Relaxed structures: Cmc21 BaMgF4(010) on F-43m GaAs(110)

1 cell of BaMgF4(010) on 1 of GaAs(110), with [100] along [1-10]; the film is strained by −2.0% and −2.8% in the plane and +1.9% along its normal. The learned potential PET-MAD placed the film on the substrate, for up to three pairs of terminations. DFT then relaxed up to 6 Å on each side of the interface, with the rest of the substrate held and the rest of the film rigid, and the same atoms of each slab alone.

The interface (12 As, 6 Ba, 24 F, 12 Ga and 6 Mg atoms), relaxed in r2SCAN+rVV10:
60
Lattice="3.9949 0 0 0 5.6497 0 0 0 57.6" pbc="T T F"
As 3.987 1.229 6.608
Ga 1.99 2.421 7.277
Ga 3.994 0.015 8.762
As 1.995 4.246 8.862
As 3.994 1.387 10.827
Ga 1.997 2.811 10.859
Ga 0 0 12.841
As 1.998 4.237 12.841
As 0 1.412 14.838
Ga 1.998 2.825 14.838
Ga 0 0 16.836
As 1.998 4.237 16.836
As 0 1.412 18.833
Ga 1.998 2.825 18.833
Ga 0 0 20.831
As 1.998 4.237 20.831
As 0 1.412 22.828
Ga 1.998 2.825 22.828
Ga 0 0.003 24.833
As 1.997 4.238 24.816
As 3.994 1.429 26.845
Ga 1.997 2.847 26.826
Ga 0 5.371 28.588
As 1.997 4.077 28.912
F 0.002 0.556 30.634
F 0.001 3.505 31.404
Ba 1.999 2.086 31.578
Mg 0.002 5.109 32.365
F 1.999 5.154 32.471
F 0.002 1.201 33.293
F 0.002 4.087 34.035
F 1.999 2.305 34.793
Mg 0.002 2.312 34.915
Ba 1.999 4.966 35.793
F 0.001 0.844 36.157
F 0.002 3.461 36.511
F 2 0.636 38.083
F 1.999 3.67 38.436
Ba 0.002 2.146 38.811
Mg 2 5.138 39.661
F 0.003 5.148 39.769
F 1.999 1.217 40.601
F 2 4.042 41.254
F 0.002 2.322 42.086
Mg 2 2.314 42.194
Ba 0.002 4.971 43.042
F 1.999 0.844 43.418
F 1.999 3.461 43.772
F 0.002 0.636 45.343
F 0.001 3.67 45.696
Ba 1.999 2.146 46.072
Mg 0.003 5.132 46.916
F 2 5.14 47.038
F 0.001 1.164 47.929
F 0.002 3.955 48.449
F 1.998 2.286 49.398
Mg 0.002 2.292 49.559
Ba 1.996 4.987 50.137
F 0.001 0.774 50.706
F 0.001 3.578 51.004

The strained slab of Cmc21 BaMgF4(010) alone (6 Ba, 24 F and 6 Mg atoms), relaxed in r2SCAN+rVV10:
36
Lattice="3.9949 0 0 0 5.6497 0 0 0 33.6" pbc="T T F"
F 0.002 0.748 6.729
F 0.001 3.587 7.012
Ba 1.998 2.15 7.597
Mg 0.002 5.104 8.157
F 1.999 5.095 8.334
F 0.002 1.101 9.29
F 0.002 3.964 9.789
F 2 2.298 10.685
Mg 0.002 2.289 10.813
Ba 1.999 4.963 11.62
F 0.002 0.826 12.029
F 0.002 3.442 12.383
F 2 0.618 13.954
F 1.999 3.652 14.308
Ba 0.002 2.128 14.683
Mg 2.001 5.12 15.533
F 0.003 5.13 15.64
F 2 1.199 16.473
F 2.001 4.024 17.126
F 0.003 2.304 17.958
Mg 2 2.296 18.065
Ba 0.002 4.953 18.914
F 1.999 0.826 19.29
F 2 3.442 19.643
F 0.003 0.618 21.215
F 0.002 3.652 21.568
Ba 2 2.128 21.943
Mg 0.004 5.114 22.788
F 2 5.122 22.91
F 0.002 1.146 23.801
F 0.003 3.937 24.321
F 1.998 2.268 25.27
Mg 0.002 2.274 25.431
Ba 1.997 4.968 26.009
F 0.001 0.756 26.578
F 0.002 3.56 26.876
